Relaxed surfaces of K3AlO3 (C2/m)

Miller indices refer to the conventional cell with roughly a = 7.0 Å, b = 11.0 Å, c = 6.5 Å, beta = 102.5°. A slab's termination, or an adsorbate's site, needn't be the most stable one. Unless it was free, the lattice is the bulk crystal's, which may come from another functional.

A (11-1) slab (6 Al, 18 K and 18 O atoms), relaxed in r2SCAN:
42
Lattice="6.5021 0 0 2.9868 7.8362 0 0 0 27.8632" pbc="T T F"
K 5.578 7.33 7.806
K 5.915 0.866 7.947
K 7.796 4.28 7.928
O 4.256 3.181 8.078
O 3.334 6.106 8.474
O 1.643 1.834 8.851
Al 4.25 4.711 9.05
Al 3.268 2.312 9.322
O 5.844 5.231 9.585
O 4.124 0.908 9.935
O 3.326 3.816 10.377
K 6.173 2.643 10.548
K 8.072 6.341 10.575
K 4.703 7.576 10.555
K 5.164 5.004 12.492
K 2.1 3.727 12.627
K 4.047 0.921 12.679
O 3.485 7.57 12.783
O 6.138 2.6 13.249
O 7.415 6.165 13.388
Al 0.496 1.203 13.871
Al 8.992 6.633 13.993
O 2.074 1.671 14.475
O 3.351 5.237 14.614
O 6.004 0.266 15.08
K 7.389 4.109 15.236
K 5.442 6.916 15.184
K 4.325 2.833 15.371
K 4.786 0.26 17.308
K 1.417 1.495 17.288
K 3.315 5.193 17.315
O 6.163 4.02 17.486
O 5.365 6.929 17.928
O 3.645 2.605 18.279
Al 6.22 5.524 18.541
Al 5.239 3.126 18.813
O 7.846 6.002 19.012
O 6.155 1.731 19.39
O 5.233 4.655 19.785
K 1.693 3.556 19.936
K 3.574 6.97 19.916
K 3.911 0.506 20.058

A (110) slab (4 Al, 12 K and 12 O atoms), relaxed in r2SCAN:
28
Lattice="6.4309 0 0 0.7674 6.4566 0 0 0 26.1369" pbc="T T F"
K 3.044 1.15 7.727
O 5.713 6.039 8.023
K 0.528 3.862 8.634
Al 5.661 0.568 9.254
O 5.029 2.212 9.293
K 3.973 4.641 9.305
O 1.043 0.389 9.551
O 6.107 6.215 10.883
O 1.927 4.221 10.99
Al 1.445 5.904 11.094
K 3.144 1.81 11.246
K 6.343 2.431 11.743
O 1.324 0.195 12.544
K 4.394 5.212 12.463
O 4.339 2.672 13.592
K 2.037 4.111 13.674
K 5.751 0.436 14.394
K 2.519 1.057 14.89
Al 4.986 3.419 15.043
O 4.504 5.103 15.147
O 6.755 3.109 15.254
O 4.621 2.478 16.586
O 0.634 0.655 16.843
K 2.458 4.682 16.832
Al 6.434 2.299 16.883
K 5.903 5.462 17.503
O 0.718 3.284 18.114
K 2.619 1.717 18.41
